Relaxed structures: Fm-3m Pd(110) on Pnma GeSe(001)

4 cells of Pd(110) on 1 of GeSe(001), with [001] along [010]; the film is strained by −1.1% and −2.9% in the plane and +2.9% along its normal. The learned potential PET-MAD placed the film on the substrate, for up to three pairs of terminations. DFT then relaxed up to 6 Å on each side of the interface, with the rest of the substrate held and the rest of the film rigid, and the same atoms of each slab alone.

The interface (Ge20Pd36Se20), relaxed in r2SCAN+rVV10:
76
Lattice="3.7854 0 0 0 10.9043 0 0 0 50.4" pbc="T T F"
Ge 2.84 0.512 7.667
Se 2.836 9.196 8.947
Se 0.948 1.534 9.027
Ge 0.944 4.102 9.492
Ge 0.943 9.579 10.627
Se 2.836 3.809 11.161
Se 0.947 7.088 11.242
Ge 2.839 1.29 11.813
Ge 2.841 6.818 12.937
Se 0.946 1.612 13.499
Se 2.839 9.292 13.602
Ge 0.946 4.108 14.082
Ge 0.946 9.56 15.305
Se 2.839 3.84 15.785
Se 0.946 7.064 15.888
Ge 2.839 1.344 16.368
Ge 2.839 6.796 17.59
Se 0.946 1.612 18.07
Se 2.839 9.292 18.173
Ge 0.946 4.108 18.653
Ge 0.946 9.56 19.876
Se 2.839 3.84 20.356
Se 0.946 7.064 20.459
Ge 2.839 1.344 20.939
Ge 2.839 6.796 22.161
Se 0.946 1.612 22.641
Se 2.839 9.292 22.744
Ge 0.946 4.108 23.224
Ge 0.946 9.56 24.447
Se 2.839 3.84 24.927
Se 0.946 7.079 24.963
Ge 2.85 1.345 25.614
Ge 2.839 6.681 26.618
Se 0.96 1.282 27.303
Se 2.853 9.016 27.735
Se 2.869 4.227 28.377
Ge 0.962 8.351 29.311
Ge 0.974 2.879 29.385
Se 2.864 0.124 30.51
Ge 2.864 5.476 30.571
Pd 0.971 6.89 31.211
Pd 0.971 1.549 31.439
Pd 0.97 9.616 31.368
Pd 0.971 4.193 31.537
Pd 2.863 8.273 32.801
Pd 2.863 0.102 32.985
Pd 2.864 2.824 32.952
Pd 2.864 5.58 33.02
Pd 0.971 6.941 34.33
Pd 0.971 9.617 34.315
Pd 0.971 1.466 34.38
Pd 0.971 4.191 34.387
Pd 2.864 8.277 35.738
Pd 2.864 0.086 35.76
Pd 2.864 2.824 35.778
Pd 2.864 5.563 35.792
Pd 0.971 1.46 37.187
Pd 0.971 4.186 37.187
Pd 0.971 6.913 37.187
Pd 0.971 9.639 37.187
Pd 2.864 0.097 38.576
Pd 2.864 2.823 38.576
Pd 2.864 5.549 38.576
Pd 2.864 8.275 38.576
Pd 0.971 1.461 39.992
Pd 0.971 4.187 39.992
Pd 0.971 6.913 39.992
Pd 0.971 9.64 39.992
Pd 2.865 0.096 41.431
Pd 2.865 2.822 41.431
Pd 2.865 5.548 41.431
Pd 2.865 8.275 41.431
Pd 0.973 1.458 42.764
Pd 0.973 4.184 42.764
Pd 0.973 6.911 42.764
Pd 0.973 9.637 42.764

The strained slab of Fm-3m Pd(110) alone (Pd36), relaxed in r2SCAN+rVV10:
36
Lattice="3.7854 0 0 0 10.9043 0 0 0 25.6" pbc="T T F"
Pd 0.974 1.448 7.218
Pd 0.974 4.174 7.218
Pd 0.974 6.9 7.218
Pd 0.974 9.626 7.218
Pd 2.866 0.084 8.552
Pd 2.866 2.81 8.552
Pd 2.866 5.537 8.552
Pd 2.866 8.262 8.552
Pd 0.972 1.448 9.991
Pd 0.972 4.174 9.991
Pd 0.972 6.9 9.991
Pd 0.972 9.626 9.991
Pd 2.865 0.085 11.404
Pd 2.865 2.811 11.404
Pd 2.865 5.537 11.404
Pd 2.865 8.263 11.404
Pd 0.973 1.448 12.804
Pd 0.973 4.174 12.804
Pd 0.973 6.901 12.804
Pd 0.973 9.627 12.804
Pd 2.866 0.085 14.193
Pd 2.866 2.811 14.193
Pd 2.866 5.537 14.193
Pd 2.866 8.263 14.193
Pd 0.973 1.449 15.61
Pd 0.973 4.175 15.61
Pd 0.973 6.901 15.61
Pd 0.973 9.627 15.61
Pd 2.867 0.084 17.048
Pd 2.867 2.81 17.048
Pd 2.867 5.536 17.048
Pd 2.867 8.262 17.048
Pd 0.975 1.446 18.382
Pd 0.975 4.172 18.382
Pd 0.975 6.898 18.382
Pd 0.975 9.624 18.382
